Relaxed point defects in AlTaO4 (P2/c)

Each is one defect in a periodic cell, named by the atoms that it adds and removes. Nearby atoms may have rearranged, and its site needn't be the most stable one. Unless it was free, the lattice is the bulk crystal's, which may come from another functional.

One interstitial Cu atom (Al16CuO64Ta16, charge +3, atomic moments summing to 1.9 μB), loosely relaxed in r2SCAN:
97
Lattice="9.0469 -5.4556 0.1497 -9.0469 -5.4556 -0.1497 -0.0768 -5.4556 -9.7639" pbc="T T T"
O -5.853 -8.755 -9.518
O -1.33 -8.761 -9.453
O -1.315 -14.215 -9.44
O -5.646 -11.546 -9.43
O -1.148 -11.541 -9.391
O 3.21 -8.758 -9.35
O -1.136 -6.085 -9.353
O 3.388 -11.532 -9.267
Ta -0.064 -15.337 -8.552
Al -2.321 -12.786 -8.582
Ta -4.586 -9.882 -8.632
Ta -0.068 -9.889 -8.558
Al -2.329 -7.331 -8.599
Al 2.198 -12.772 -8.516
Ta 4.465 -9.888 -8.474
Al 2.199 -7.32 -8.516
O -3.514 -11.541 -7.829
O 1.008 -11.533 -7.764
O 0.996 -6.09 -7.753
O 1.204 -14.211 -7.663
O -3.335 -8.76 -7.741
O 1.187 -8.758 -7.682
O 5.545 -11.541 -7.641
O 5.727 -8.761 -7.579
O -5.829 -7.559 -7.066
O -1.28 -13.034 -6.999
O -5.615 -10.246 -7.009
O -1.313 -7.612 -7.017
O -1.109 -10.279 -6.942
O 3.207 -7.563 -6.933
O -1.105 -4.805 -6.888
O 3.458 -10.248 -6.805
Al -6.782 -8.991 -6.253
Al -2.31 -9.057 -6.169
Ta -4.546 -6.46 -6.213
Ta -0.065 -6.472 -6.185
Ta -0.01 -11.897 -6.119
Al 2.181 -9.001 -6.131
Ta 4.492 -6.453 -6.052
Al 6.751 -8.964 -6.042
O -3.507 -10.265 -5.377
O 1.036 -10.262 -5.316
O -7.86 -7.633 -5.321
O -3.313 -7.581 -5.29
O 1.098 -4.817 -5.348
O 1.167 -7.552 -5.228
O 5.566 -10.212 -5.122
O 5.771 -7.568 -5.144
O -1.289 -8.833 -4.584
O -5.799 -8.749 -4.627
O 3.168 -8.702 -4.56
O -1.071 -11.579 -4.495
O -1.11 -6.144 -4.457
O -5.639 -6.041 -4.541
O -1.265 -3.42 -4.521
O 3.427 -6.085 -4.414
Ta -4.563 -9.925 -3.753
Al -6.782 -7.304 -3.761
Ta -0.01 -9.925 -3.665
Al -2.287 -7.525 -3.709
Al 2.209 -7.305 -3.656
Cu -2.286 -4.852 -3.71
Ta 0.307 -4.418 -3.7
Ta 4.168 -9.874 -3.569
Al 6.76 -7.273 -3.559
O -3.463 -6.143 -2.962
O 1.047 -11.54 -2.854
O 1.066 -6.04 -2.878
O -3.284 -8.833 -2.834
O 1.226 -8.749 -2.791
O 5.544 -6.124 -2.773
O 5.739 -8.876 -2.748
O 1.307 -3.246 -2.708
O -5.739 -7.551 -2.19
O -1.26 -7.58 -2.127
O 3.286 -7.631 -2.095
O -5.67 -4.816 -2.07
O -1.092 -4.756 -2.147
O -1.297 -2.113 -2.124
O -1.065 -10.265 -2.041
O 3.438 -4.806 -1.951
Al -2.263 -9.057 -1.248
Al 2.209 -8.99 -1.166
Ta -4.508 -6.472 -1.233
Ta -0.026 -6.459 -1.205
Al -2.276 -3.508 -1.226
Ta -0.018 -0.997 -1.215
Ta 4.485 -6.44 -1.147
Al 2.293 -3.545 -1.137
O -3.467 -4.805 -0.53
O 1.017 -4.792 -0.463
O 1.043 -10.246 -0.409
O -3.26 -7.612 -0.401
O 1.256 -7.558 -0.351
O 5.754 -7.579 -0.268
O 5.583 -4.823 -0.326
O 1.267 -2.106 -0.335

One interstitial Cu atom (Al16CuO64Ta16, charge -1), loosely relaxed in r2SCAN:
97
Lattice="9.0469 -5.4556 0.1497 -9.0469 -5.4556 -0.1497 -0.0768 -5.4556 -9.7639" pbc="T T T"
O -1.325 -14.248 -9.434
O -1.132 -11.551 -9.358
O -1.318 -8.78 -9.441
O 3.183 -14.181 -9.327
O -5.643 -11.533 -9.33
O 3.39 -11.536 -9.262
O 3.179 -8.782 -9.339
O -1.141 -6.108 -9.333
Ta -4.614 -9.932 -8.695
Al -2.36 -12.805 -8.625
Al -2.345 -7.363 -8.579
Ta -0.053 -15.336 -8.538
Al 2.207 -12.766 -8.464
Ta -0.069 -9.917 -8.546
Ta 4.465 -9.902 -8.5
Al 2.229 -7.33 -8.494
O -3.49 -11.557 -7.811
O 5.518 -11.573 -7.683
O 1 -11.541 -7.714
O -3.334 -8.812 -7.747
O 1.013 -6.092 -7.745
O 1.207 -14.226 -7.636
O 1.169 -8.771 -7.638
O 5.755 -8.819 -7.567
O -1.261 -13.075 -7.039
O -5.63 -10.212 -6.974
O -1.304 -7.603 -7.005
O -5.831 -7.539 -7.034
O -1.129 -10.285 -6.913
O 3.189 -7.545 -6.89
O -1.075 -4.846 -6.911
O 3.401 -10.238 -6.835
Al -6.816 -8.99 -6.207
Al -2.314 -9.032 -6.165
Ta -4.514 -6.437 -6.152
Ta -0.067 -11.919 -6.086
Ta -0.025 -6.484 -6.132
Ta 4.481 -6.304 -6.051
Al 2.108 -9.058 -6.034
Al 6.873 -9.059 -6.012
Cu 4.509 -8.66 -5.527
O 0.97 -10.295 -5.289
O 5.625 -10.311 -5.269
O -3.505 -10.218 -5.343
O -3.278 -7.607 -5.314
O 1.046 -4.814 -5.305
O 1.207 -13.043 -5.203
O 1.202 -7.595 -5.199
O 5.886 -7.425 -5.174
O -5.819 -8.797 -4.611
O -1.267 -8.813 -4.573
O -1.262 -3.342 -4.553
O -5.602 -6.151 -4.522
O -1.044 -6.129 -4.489
O -1.089 -11.576 -4.444
O 3.437 -6.122 -4.365
O 3.054 -8.916 -4.343
Al -6.825 -7.361 -3.765
Ta -4.57 -9.917 -3.697
Al -2.216 -7.418 -3.733
Ta 0.003 -4.489 -3.676
Ta -0.034 -9.928 -3.615
Al 2.24 -7.391 -3.608
Al 6.759 -7.363 -3.524
Ta -4.517 -4.707 -3.473
O -3.315 -6.239 -2.98
O -3.26 -8.835 -2.864
O 1.029 -11.561 -2.839
O 1.053 -6.106 -2.847
O 5.55 -6.121 -2.759
O 1.221 -3.338 -2.765
O 5.771 -8.799 -2.695
O 1.147 -8.748 -2.707
O -5.815 -7.597 -2.201
O -1.232 -7.619 -2.114
O -1.262 -2.132 -2.099
O -1.098 -10.278 -2.01
O 3.213 -7.56 -1.998
O -1.058 -4.817 -2.032
O -5.775 -4.754 -1.947
O 3.44 -4.805 -1.923
Ta -4.586 -6.357 -1.397
Al -2.252 -3.563 -1.271
Al -2.308 -8.981 -1.242
Ta -0.024 -6.457 -1.228
Al 2.255 -3.546 -1.172
Ta -0.021 -1.001 -1.187
Al 2.182 -8.958 -1.131
Ta 4.507 -6.476 -1.137
O -3.448 -4.782 -0.516
O 1.024 -10.257 -0.392
O -3.27 -7.599 -0.406
O 1.061 -4.797 -0.402
O 1.23 -7.558 -0.276
O 5.776 -7.592 -0.256
O 5.581 -4.825 -0.343
O 1.26 -2.114 -0.318

One interstitial Cu atom (Al16CuO64Ta16, atomic moments summing to 0.8 μB), loosely relaxed in r2SCAN:
97
Lattice="9.0469 -5.4556 0.1497 -9.0469 -5.4556 -0.1497 -0.0768 -5.4556 -9.7639" pbc="T T T"
O -1.305 -14.237 -9.474
O -5.837 -8.758 -9.515
O -5.662 -11.558 -9.398
O -1.113 -11.541 -9.363
O -1.331 -8.771 -9.445
O 3.203 -8.755 -9.362
O -1.128 -6.09 -9.363
O 3.393 -11.53 -9.27
Al -2.274 -12.823 -8.617
Ta -4.559 -9.939 -8.569
Ta -0.057 -9.885 -8.564
Al -2.318 -7.336 -8.596
Ta -0.054 -15.348 -8.541
Al 2.219 -12.808 -8.517
Ta 4.465 -9.87 -8.47
Al 2.183 -7.332 -8.494
O -3.408 -11.569 -7.921
O 1.024 -11.53 -7.755
O 1.18 -14.204 -7.654
O 5.537 -11.543 -7.69
O -3.318 -8.758 -7.722
O 1.199 -8.763 -7.661
O 0.995 -6.081 -7.734
O 5.752 -8.776 -7.608
O -5.844 -7.546 -7.063
O -1.245 -13.046 -7.042
O -5.74 -10.17 -6.957
O -1.297 -7.564 -7.003
O -1.103 -10.247 -6.925
O 3.425 -10.244 -6.853
O 3.219 -7.561 -6.909
O -1.119 -4.791 -6.919
Al -6.879 -8.966 -6.196
Ta -4.546 -6.448 -6.221
Ta 4.466 -6.267 -6.209
Ta -0.027 -11.887 -6.147
Al -2.292 -8.997 -6.148
Al 2.216 -9.004 -6.083
Ta -0.066 -6.417 -6.1
Al 6.742 -8.979 -6.007
O -3.514 -10.211 -5.383
O 1.021 -10.243 -5.318
O -3.299 -7.562 -5.299
O 5.865 -7.459 -5.254
O 0.99 -4.781 -5.282
O 1.203 -13.01 -5.204
O 5.543 -10.235 -5.246
O 1.194 -7.565 -5.216
O -5.833 -8.76 -4.616
O -1.278 -8.766 -4.56
O -5.612 -6.146 -4.573
O -1.274 -3.299 -4.569
O -1.048 -11.517 -4.484
O 3.124 -8.92 -4.455
O -1.11 -6.084 -4.467
O 3.373 -6.058 -4.37
Cu 4.487 -7.682 -3.898
Al -6.815 -7.333 -3.763
Ta -4.581 -9.884 -3.746
Ta -0.009 -9.895 -3.679
Al -2.285 -7.355 -3.705
Ta 4.494 -10.069 -3.574
Al 2.093 -7.299 -3.609
Al 6.892 -7.297 -3.571
Ta -0.042 -4.426 -3.643
O 1.056 -11.532 -2.855
O -3.281 -8.796 -2.866
O -3.483 -6.145 -2.922
O 1.005 -6.057 -2.85
O 5.59 -6.094 -2.776
O 1.231 -3.302 -2.766
O 5.792 -8.825 -2.721
O 1.204 -8.743 -2.74
O -5.787 -7.556 -2.177
O -1.269 -7.58 -2.121
O -5.618 -4.8 -2.097
O -1.242 -2.125 -2.119
O -1.067 -10.263 -2.048
O 3.219 -7.526 -2.03
O -1.082 -4.802 -2.022
O 3.457 -4.78 -1.944
Al -2.266 -9.031 -1.286
Al -2.286 -3.564 -1.268
Al 2.272 -9.004 -1.161
Ta -0.021 -6.459 -1.213
Ta -4.524 -6.446 -1.241
Al 2.26 -3.543 -1.184
Ta 0.006 -0.977 -1.219
Ta 4.516 -6.425 -1.105
O -3.485 -4.801 -0.544
O 1.065 -10.253 -0.409
O -3.257 -7.605 -0.424
O 1.065 -4.791 -0.423
O 1.254 -7.567 -0.327
O 5.789 -7.569 -0.274
O 5.585 -4.804 -0.347
O 1.252 -2.116 -0.325

One interstitial Cu atom (Al16CuO64Ta16, charge +2, atomic moments summing to 1 μB), loosely relaxed in r2SCAN:
97
Lattice="9.0469 -5.4556 0.1497 -9.0469 -5.4556 -0.1497 -0.0768 -5.4556 -9.7639" pbc="T T T"
O -5.86 -8.807 -9.486
O -1.324 -14.232 -9.413
O -5.674 -11.564 -9.423
O -1.34 -8.761 -9.423
O -1.143 -11.556 -9.31
O 3.401 -11.573 -9.273
O 3.178 -8.803 -9.348
O -1.133 -6.084 -9.347
Al -2.353 -12.829 -8.607
Ta -4.565 -9.916 -8.629
Ta -0.091 -9.899 -8.58
Al -2.334 -7.309 -8.584
Ta -0.056 -15.364 -8.535
Al 2.23 -12.831 -8.512
Ta 4.463 -9.912 -8.469
Al 2.151 -7.36 -8.544
O -3.61 -11.602 -7.802
O 1.054 -11.553 -7.743
O -3.342 -8.777 -7.712
O 1 -6.102 -7.729
O 1.166 -14.201 -7.594
O 5.515 -11.551 -7.647
O 1.146 -8.806 -7.644
O 5.729 -8.784 -7.56
O -5.673 -10.308 -6.963
O 3.139 -7.65 -6.966
O -5.826 -7.607 -7.043
O -1.319 -7.532 -6.994
O -1.301 -12.95 -6.946
O -1.133 -10.212 -6.878
O -1.105 -4.781 -6.902
O 3.401 -10.274 -6.83
Al -6.812 -9.052 -6.182
Ta -4.589 -6.435 -6.169
Ta 0.229 -11.938 -6.084
Cu -2.312 -11.51 -6.121
Al 2.185 -9.052 -6.068
Al -2.315 -8.855 -6.126
Ta -0.038 -6.437 -6.081
Al 6.733 -9.061 -5.976
Ta 4.192 -6.475 -6.017
O -3.498 -10.212 -5.374
O 1.045 -10.311 -5.29
O -7.767 -7.654 -5.28
O -3.308 -7.531 -5.257
O 1.019 -4.82 -5.271
O 5.524 -10.236 -5.198
O 1.197 -7.61 -5.206
O 5.72 -7.492 -5.153
O -5.773 -8.808 -4.606
O -1.287 -8.779 -4.539
O 3.249 -8.751 -4.503
O -5.628 -6.104 -4.521
O -1.095 -6.096 -4.454
O -1.311 -3.33 -4.541
O -1.016 -11.605 -4.449
O 3.365 -6.099 -4.358
Ta -4.538 -9.9 -3.667
Al -6.778 -7.362 -3.705
Al -2.294 -7.31 -3.666
Ta -0.062 -9.918 -3.626
Ta 4.474 -9.909 -3.565
Al 2.19 -7.377 -3.589
Ta -0.042 -4.457 -3.633
Al 6.772 -7.376 -3.492
O -3.495 -6.085 -2.903
O 1.047 -11.565 -2.827
O -3.287 -8.762 -2.828
O 1.231 -8.808 -2.763
O 1.018 -6.119 -2.828
O 5.561 -6.1 -2.79
O 1.241 -3.349 -2.752
O 5.743 -8.776 -2.687
O -5.783 -7.618 -2.156
O -1.273 -7.595 -2.092
O -5.605 -4.821 -2.082
O -1.267 -2.143 -2.089
O -1.09 -10.268 -2.027
O 3.247 -7.604 -2.024
O -1.084 -4.819 -2.005
O 3.449 -4.823 -1.935
Ta -4.548 -6.467 -1.281
Al -2.275 -9.026 -1.238
Al 2.247 -9.045 -1.168
Ta -0.013 -6.48 -1.2
Al -2.273 -3.569 -1.249
Al 2.247 -3.594 -1.167
Ta -0.003 -1.01 -1.206
Ta 4.509 -6.481 -1.136
O -3.458 -4.812 -0.461
O 1.054 -10.276 -0.403
O -3.284 -7.599 -0.396
O 1.045 -4.822 -0.4
O 1.249 -7.603 -0.313
O 5.581 -4.818 -0.332
O 1.233 -2.16 -0.329
O 5.769 -7.595 -0.244

One interstitial Cu atom (Al40CuO160Ta40, charge +1), relaxed in r2SCAN:
241
Lattice="13.6088 0 5.1065 9.0086 -10.9111 -4.7323 9.0086 10.9111 -4.7323" pbc="T T T"
Al 15.767 -1.888 -8.282
Ta 18.032 1.005 -8.245
O 14.567 -0.652 -7.513
O 14.762 -3.327 -7.43
O 19.097 -0.646 -7.445
O 14.768 2.125 -7.434
O 19.289 2.132 -7.355
O 16.787 -2.13 -6.696
O 16.788 3.327 -6.696
O 21.308 -2.127 -6.618
O 16.988 0.646 -6.616
O 21.5 0.648 -6.531
Ta 13.514 -6.454 -5.878
Ta 13.526 -1.009 -5.883
Al 15.798 1.89 -5.852
Ta 13.52 4.442 -5.88
Al 11.265 7.332 -5.912
Al 15.781 -3.568 -5.846
Al 20.309 -3.563 -5.766
Ta 18.054 -1.006 -5.813
Al 20.308 1.89 -5.766
Ta 18.05 4.451 -5.807
Ta 22.565 -1.005 -5.721
O 10.264 -7.587 -5.064
O 10.065 -4.806 -5.147
O 14.587 -4.803 -5.066
O 10.261 -2.126 -5.066
O 14.603 0.646 -5.095
O 10.069 0.652 -5.135
O 10.254 3.33 -5.07
O 10.064 6.102 -5.144
O 14.584 6.09 -5.072
O 10.261 8.774 -5.059
O 14.774 -7.578 -4.985
O 19.108 -4.796 -4.998
O 14.788 -2.131 -4.99
O 19.116 0.648 -5.002
O 14.782 3.316 -4.986
O 19.31 -2.127 -4.915
O 23.628 0.647 -4.916
O 28.157 0.646 -4.853
O 19.307 3.328 -4.913
O 23.83 -2.13 -4.836
O 12.281 -8.783 -4.327
O 12.285 -3.324 -4.334
O 16.807 -3.337 -4.258
O 16.813 2.13 -4.26
O 12.28 2.158 -4.345
O 12.279 7.582 -4.324
O 16.799 7.592 -4.267
O 12.476 -6.096 -4.24
O 16.994 -6.103 -4.167
O 21.332 -3.327 -4.179
O 17.015 -0.652 -4.177
O 12.491 -0.634 -4.23
O 21.326 2.13 -4.177
O 12.473 4.817 -4.25
O 17 4.813 -4.173
O 21.52 -0.648 -4.088
O 25.848 2.125 -4.1
O 21.522 4.808 -4.095
O 26.05 -0.653 -4.021
O 30.573 -0.649 -3.95
Al 6.762 -7.346 -3.551
Al 11.282 -7.342 -3.475
Ta 9.018 -4.452 -3.513
Al 11.28 -1.903 -3.491
Ta 9.027 0.997 -3.522
Ta 13.554 1.043 -3.49
Al 11.269 3.596 -3.494
Ta 9.024 6.462 -3.518
Al 11.283 9.022 -3.472
Ta 13.535 -9.908 -3.429
Al 15.791 -7.339 -3.395
Ta 18.076 -4.457 -3.363
Ta 13.545 -4.446 -3.434
Al 15.843 -1.911 -3.424
Ta 18.072 1.003 -3.372
Al 15.813 3.569 -3.405
Ta 13.534 6.456 -3.438
Ta 18.057 6.458 -3.366
Al 15.771 9.002 -3.38
Ta 22.586 -4.45 -3.281
Al 20.326 -1.89 -3.327
Ta 22.582 1.003 -3.286
Al 20.324 3.568 -3.325
Al 24.845 3.566 -3.251
Al 24.849 -1.888 -3.249
Ta 27.112 1.004 -3.214
O 5.562 -6.116 -2.776
O 5.556 -0.659 -2.783
O 5.559 4.806 -2.776
O 10.085 -6.101 -2.706
O 5.744 -3.341 -2.704
O 10.043 -0.667 -2.698
O 14.673 -0.641 -2.667
O 5.75 2.126 -2.696
O 10.073 4.814 -2.708
O 14.607 -6.095 -2.627
O 19.134 -6.098 -2.553
O 10.29 -3.329 -2.624
O 19.135 -0.65 -2.557
O 10.277 2.142 -2.625
O 14.817 2.132 -2.557
O 14.614 4.809 -2.634
O 19.129 4.811 -2.558
O 10.277 7.587 -2.62
O 14.596 10.26 -2.625
O 14.791 -8.779 -2.539
O 23.658 -6.106 -2.481
O 14.806 -3.312 -2.53
O 19.33 -3.331 -2.476
O 23.653 -0.649 -2.476
O 19.326 2.126 -2.472
O 23.649 4.808 -2.482
O 14.801 7.576 -2.543
O 19.32 7.579 -2.458
O 23.851 -3.327 -2.397
O 23.844 2.128 -2.398
O 7.737 -2.169 -1.997
O 7.773 3.318 -1.957
O 12.298 -7.582 -1.886
O 7.97 -4.811 -1.882
O 12.347 -2.125 -1.899
O 7.935 0.625 -1.875
O 12.295 3.388 -1.903
O 7.968 6.104 -1.879
O 16.825 -7.597 -1.816
O 12.497 -4.806 -1.802
O 16.836 -2.141 -1.814
O 12.553 0.75 -1.832
O 16.829 3.331 -1.815
O 12.5 6.115 -1.803
O 16.822 8.78 -1.811
O 16.998 -10.267 -1.705
O 21.354 -7.584 -1.735
O 17.024 -4.823 -1.73
O 21.543 -4.811 -1.656
O 21.347 -2.138 -1.74
O 25.87 -2.128 -1.661
O 17.023 0.646 -1.733
O 21.343 3.322 -1.737
O 25.866 3.325 -1.669
O 17.018 6.106 -1.731
O 21.542 6.103 -1.653
O 26.064 -4.808 -1.578
O 21.544 0.644 -1.646
O 26.066 0.647 -1.578
O 26.065 6.092 -1.578
Al 2.257 1.886 -1.183
Al 6.748 -3.601 -1.111
Ta 4.512 -0.999 -1.14
Ta 8.851 -1.008 -1.056
Al 6.756 1.901 -1.101
Ta 9.01 4.477 -1.077
Ta 13.556 -6.459 -0.995
Al 11.298 -3.58 -1.035
Al 15.852 -3.601 -0.956
Ta 13.756 -1.023 -1.037
Al 15.838 1.898 -0.969
Al 11.297 2.06 -1.044
Ta 13.588 4.476 -0.992
Al 15.826 7.344 -0.954
Al 15.806 -9.019 -0.947
Al 20.351 -9.02 -0.877
Ta 18.087 -6.47 -0.922
Al 20.343 -3.579 -0.888
Ta 18.087 -0.998 -0.928
Ta 22.597 -1.011 -0.852
Cu 11.33 -0.47 -0.881
Al 20.344 1.885 -0.882
Ta 18.09 4.453 -0.92
Al 20.346 7.334 -0.873
Ta 18.085 9.9 -0.916
Ta 22.616 -6.459 -0.844
Al 24.869 -3.569 -0.812
Al 24.865 1.893 -0.821
Ta 22.597 4.453 -0.849
O 1.056 0.645 -0.419
O 10.099 -4.807 -0.264
O 5.767 -2.139 -0.256
O 5.575 0.648 -0.335
O 10.007 0.774 -0.261
O 14.628 -4.811 -0.186
O 10.245 -2.128 -0.172
O 14.648 0.623 -0.207
O 10.307 3.39 -0.172
O 14.632 6.103 -0.189
O 14.819 -7.583 -0.105
O 19.152 -4.82 -0.117
O 14.864 -2.174 -0.074
O 19.15 0.644 -0.114
O 14.822 3.315 -0.109
O 19.15 6.1 -0.112
O 19.35 -7.587 -0.028
O 19.341 -2.138 -0.047
O 19.346 3.323 -0.031
O 19.345 8.78 -0.03
O 3.464 -0.649 0.489
O 7.774 2.135 0.489
O 12.316 2.125 0.549
O 12.302 -3.335 0.559
O 16.857 -3.341 0.636
O 7.936 -0.642 0.589
O 16.844 2.123 0.626
O 12.526 4.81 0.639
O 16.844 7.583 0.631
O 21.371 -8.783 0.702
O 17.037 -6.116 0.706
O 21.362 -3.333 0.696
O 12.59 -0.699 0.673
O 17.041 -0.659 0.712
O 21.365 2.12 0.71
O 17.038 4.805 0.71
O 21.362 7.581 0.709
O 21.566 -6.104 0.787
O 21.555 -0.652 0.785
O 21.558 4.806 0.787
Ta 13.583 -4.455 1.445
Ta 9.028 1.043 1.425
Al 11.328 3.589 1.42
Ta 18.105 -4.476 1.519
Al 11.318 -1.93 1.451
Al 15.87 -1.902 1.512
Al 20.337 -1.901 1.524
Ta 13.58 0.998 1.455
Ta 18.103 0.999 1.519
Al 15.846 3.565 1.481
Ta 18.103 6.455 1.521
Al 20.362 3.564 1.558
O 10.11 -0.636 2.157
O 14.844 -3.333 2.342
O 14.661 -0.649 2.258
O 14.846 2.12 2.331
O 10.317 2.152 2.27
O 12.34 -2.135 3.013
O 16.867 -2.138 3.085
O 12.533 0.651 3.067
O 16.861 3.325 3.071
O 17.058 0.645 3.153
Ta 13.613 -1.008 3.892
